Relaxed structures from a DFT study of HF adsorbed on Rh(111) precovered with 11.9 O per nm²

They can include metastable forms and reference structures, such as a clean host or a free molecule. Learned potentials proposed many of the starting structures, and made any amorphous part.

A slab (FHO12Rh64), relaxed in rev-vdW-DF2 with the first 32 atoms held:
78
Lattice="10.7803 0 0 -5.3901 9.336 0 0 0 22.5" pbc="T T F"
Rh 0 1.556 6
Rh 2.695 1.556 6
Rh 5.39 1.556 6
Rh 8.085 1.556 6
Rh -1.347 3.89 6
Rh 1.347 3.89 6
Rh 4.043 3.89 6
Rh 6.738 3.89 6
Rh -2.695 6.224 6
Rh 0 6.224 6
Rh 2.695 6.224 6
Rh 5.39 6.224 6
Rh -4.043 8.558 6
Rh -1.348 8.558 6
Rh 1.348 8.558 6
Rh 4.043 8.558 6
Rh 1.347 0.778 8.2
Rh 4.043 0.778 8.2
Rh 6.738 0.778 8.2
Rh 9.433 0.778 8.2
Rh 0 3.112 8.2
Rh 2.695 3.112 8.2
Rh 5.39 3.112 8.2
Rh 8.085 3.112 8.2
Rh -1.347 5.446 8.2
Rh 1.347 5.446 8.2
Rh 4.043 5.446 8.2
Rh 6.738 5.446 8.2
Rh -2.695 7.78 8.2
Rh 0 7.78 8.2
Rh 2.695 7.78 8.2
Rh 5.39 7.78 8.2
Rh 6.744 2.33 10.349
Rh 2.702 4.664 10.35
Rh -1.341 6.999 10.348
Rh -5.384 9.333 10.35
Rh 5.378 0.007 10.373
Rh -1.337 2.332 10.385
Rh 1.336 2.34 10.373
Rh 4.05 2.326 10.387
Rh 0.006 4.659 10.388
Rh 5.403 4.665 10.391
Rh 8.074 4.675 10.372
Rh -4.037 6.995 10.385
Rh 1.358 7.001 10.387
Rh 4.031 7.008 10.372
Rh -2.685 9.334 10.387
Rh 2.701 9.329 10.387
Rh 2.719 1.543 12.61
Rh 5.349 1.539 12.638
Rh -0.006 1.603 12.641
Rh -1.322 3.879 12.596
Rh 1.305 3.872 12.643
Rh 6.732 3.939 12.641
Rh -2.74 6.21 12.634
Rh 5.413 6.211 12.607
Rh 2.688 6.268 12.638
Rh 1.371 8.544 12.609
Rh 4 8.539 12.638
Rh -1.354 8.603 12.639
Rh 8.062 1.569 12.714
Rh 4.018 3.903 12.722
Rh -0.023 6.239 12.721
Rh -4.067 8.573 12.72
O -1.399 5.399 13.845
O 6.693 0.732 13.852
O 1.365 0.842 13.853
O 9.446 0.764 13.852
O 2.649 3.065 13.855
O 5.41 3.103 13.854
O 8.111 3.174 13.867
O 1.365 5.437 13.855
O 4.06 5.51 13.853
O 5.343 7.732 13.853
O -2.679 7.77 13.854
O 0.018 7.845 13.854
H -1.485 3.126 15.495
F -0.586 3.077 15.765

A slab (FHO12Rh64), relaxed in rev-vdW-DF2 with the first 32 atoms held:
78
Lattice="10.7803 0 0 -5.3901 9.336 0 0 0 22.5" pbc="T T F"
Rh 0 1.556 6
Rh 2.695 1.556 6
Rh 5.39 1.556 6
Rh 8.085 1.556 6
Rh -1.347 3.89 6
Rh 1.347 3.89 6
Rh 4.043 3.89 6
Rh 6.738 3.89 6
Rh -2.695 6.224 6
Rh 0 6.224 6
Rh 2.695 6.224 6
Rh 5.39 6.224 6
Rh -4.043 8.558 6
Rh -1.348 8.558 6
Rh 1.348 8.558 6
Rh 4.043 8.558 6
Rh 1.347 0.778 8.2
Rh 4.043 0.778 8.2
Rh 6.738 0.778 8.2
Rh 9.433 0.778 8.2
Rh 0 3.112 8.2
Rh 2.695 3.112 8.2
Rh 5.39 3.112 8.2
Rh 8.085 3.112 8.2
Rh -1.347 5.446 8.2
Rh 1.347 5.446 8.2
Rh 4.043 5.446 8.2
Rh 6.738 5.446 8.2
Rh -2.695 7.78 8.2
Rh 0 7.78 8.2
Rh 2.695 7.78 8.2
Rh 5.39 7.78 8.2
Rh 4.049 2.33 10.348
Rh 0.006 4.664 10.349
Rh -4.036 6.998 10.349
Rh 2.702 9.332 10.349
Rh 2.684 0.006 10.372
Rh 1.354 2.326 10.387
Rh 6.748 2.332 10.387
Rh 9.421 2.34 10.373
Rh -2.69 4.659 10.389
Rh 2.706 4.666 10.387
Rh 5.379 4.675 10.371
Rh -1.337 7.001 10.387
Rh 1.336 7.009 10.374
Rh 4.049 6.994 10.387
Rh -5.38 9.334 10.387
Rh 0.007 9.33 10.389
Rh 0.024 1.542 12.608
Rh 2.654 1.535 12.634
Rh 8.079 1.602 12.638
Rh -1.389 3.872 12.639
Rh 4.034 3.936 12.624
Rh 6.763 3.877 12.605
Rh 2.72 6.21 12.611
Rh 5.346 6.207 12.639
Rh -0.005 6.269 12.639
Rh -1.323 8.544 12.609
Rh 1.306 8.542 12.641
Rh -4.049 8.602 12.638
Rh 5.367 1.569 12.723
Rh 1.323 3.904 12.723
Rh -2.716 6.24 12.718
Rh 4.019 8.571 12.722
O 2.716 3.097 13.847
O 6.696 5.397 13.849
O 3.996 0.731 13.855
O 6.755 0.769 13.858
O 9.45 0.843 13.853
O -0.047 3.065 13.854
O 5.405 3.181 13.865
O -1.33 5.436 13.854
O 1.364 5.51 13.853
O 2.647 7.732 13.853
O -2.676 7.843 13.853
O 5.409 7.77 13.854
H 4.804 4.242 15.526
F 4.315 5.009 15.761

A slab (FHO12Rh64), relaxed in rev-vdW-DF2 with the first 32 atoms held:
78
Lattice="10.7803 0 0 -5.3901 9.336 0 0 0 22.5" pbc="T T F"
Rh 0 1.556 6
Rh 2.695 1.556 6
Rh 5.39 1.556 6
Rh 8.085 1.556 6
Rh -1.347 3.89 6
Rh 1.347 3.89 6
Rh 4.043 3.89 6
Rh 6.738 3.89 6
Rh -2.695 6.224 6
Rh 0 6.224 6
Rh 2.695 6.224 6
Rh 5.39 6.224 6
Rh -4.043 8.558 6
Rh -1.348 8.558 6
Rh 1.348 8.558 6
Rh 4.043 8.558 6
Rh 1.347 0.778 8.2
Rh 4.043 0.778 8.2
Rh 6.738 0.778 8.2
Rh 9.433 0.778 8.2
Rh 0 3.112 8.2
Rh 2.695 3.112 8.2
Rh 5.39 3.112 8.2
Rh 8.085 3.112 8.2
Rh -1.347 5.446 8.2
Rh 1.347 5.446 8.2
Rh 4.043 5.446 8.2
Rh 6.738 5.446 8.2
Rh -2.695 7.78 8.2
Rh 0 7.78 8.2
Rh 2.695 7.78 8.2
Rh 5.39 7.78 8.2
Rh 5.392 4.666 10.348
Rh 8.075 0.004 10.367
Rh -1.34 2.339 10.366
Rh 1.354 2.331 10.381
Rh 4.029 2.328 10.351
Rh 6.74 2.327 10.388
Rh -2.692 4.665 10.395
Rh -0.01 4.671 10.379
Rh 2.698 4.664 10.368
Rh -4.036 7.008 10.373
Rh -1.341 6.995 10.409
Rh 1.337 6.996 10.355
Rh 4.046 6.996 10.356
Rh -5.383 9.327 10.372
Rh -2.682 9.328 10.353
Rh 0.015 9.331 10.403
Rh 4.009 3.899 12.548
Rh 5.347 6.256 12.54
Rh 8.018 1.516 12.623
Rh 2.697 1.593 12.634
Rh 5.405 1.573 12.635
Rh 1.426 3.871 12.608
Rh 2.783 6.179 12.607
Rh 4.083 8.511 12.565
Rh -4.082 8.557 12.623
Rh 1.394 8.585 12.645
Rh -0.012 1.545 12.679
Rh 6.676 3.915 12.729
Rh -2.727 6.234 12.74
Rh -1.353 3.88 12.754
Rh 0.064 6.224 12.808
Rh -1.342 8.575 12.775
O 9.385 0.696 13.814
O 1.364 0.768 13.84
O 0.101 3.11 13.844
O 2.799 7.729 13.848
O 4.061 0.873 13.871
O 8.023 3.025 13.877
O 5.24 3.156 13.857
O -1.361 5.447 13.919
O 1.534 5.366 13.879
O 6.561 5.532 13.862
O -2.782 7.812 13.881
O 0.096 7.864 13.916
H 3.76 7.326 15.367
F 4.552 6.958 15.727

A slab (FHO12Rh64), relaxed in rev-vdW-DF2 with the first 32 atoms held:
78
Lattice="10.7803 0 0 -5.3901 9.336 0 0 0 22.5" pbc="T T F"
Rh 0 1.556 6
Rh 2.695 1.556 6
Rh 5.39 1.556 6
Rh 8.085 1.556 6
Rh -1.347 3.89 6
Rh 1.347 3.89 6
Rh 4.043 3.89 6
Rh 6.738 3.89 6
Rh -2.695 6.224 6
Rh 0 6.224 6
Rh 2.695 6.224 6
Rh 5.39 6.224 6
Rh -4.043 8.558 6
Rh -1.348 8.558 6
Rh 1.348 8.558 6
Rh 4.043 8.558 6
Rh 1.347 0.778 8.2
Rh 4.043 0.778 8.2
Rh 6.738 0.778 8.2
Rh 9.433 0.778 8.2
Rh 0 3.112 8.2
Rh 2.695 3.112 8.2
Rh 5.39 3.112 8.2
Rh 8.085 3.112 8.2
Rh -1.347 5.446 8.2
Rh 1.347 5.446 8.2
Rh 4.043 5.446 8.2
Rh 6.738 5.446 8.2
Rh -2.695 7.78 8.2
Rh 0 7.78 8.2
Rh 2.695 7.78 8.2
Rh 5.39 7.78 8.2
Rh -0.002 4.666 10.317
Rh 0.007 0.003 10.379
Rh 5.381 0.009 10.361
Rh -1.348 2.333 10.389
Rh 1.346 2.333 10.398
Rh 4.052 2.326 10.381
Rh 6.736 2.332 10.361
Rh 2.695 4.659 10.367
Rh 5.391 4.665 10.374
Rh 8.084 4.666 10.385
Rh -4.042 7.001 10.389
Rh -1.347 6.998 10.38
Rh 1.351 7.002 10.38
Rh 4.045 7.004 10.396
Rh -2.696 9.334 10.384
Rh 2.697 9.327 10.367
Rh 1.317 8.564 12.526
Rh 2.724 1.601 12.597
Rh 8.016 1.557 12.577
Rh 4.016 3.833 12.61
Rh 6.757 3.811 12.587
Rh -1.35 3.89 12.623
Rh 1.349 3.914 12.649
Rh 0.021 6.252 12.603
Rh 2.691 6.281 12.626
Rh -1.285 8.583 12.597
Rh 3.947 8.563 12.629
Rh -2.714 6.234 12.733
Rh 5.364 6.177 12.717
Rh -0.053 1.542 12.79
Rh -4.035 8.582 12.762
Rh 5.365 1.546 13
O 3.969 5.381 13.844
O -1.31 5.458 13.828
O 9.257 0.747 13.882
O 1.428 0.849 13.882
O -0.011 3.16 13.87
O 6.723 5.325 13.858
O 1.367 5.539 13.868
O -2.588 7.836 13.872
O 5.283 7.789 13.857
O 3.873 2.417 13.994
O 6.882 2.399 13.97
O 0.092 9.123 13.956
H 1.808 6.614 15.441
F 2.139 7.454 15.706
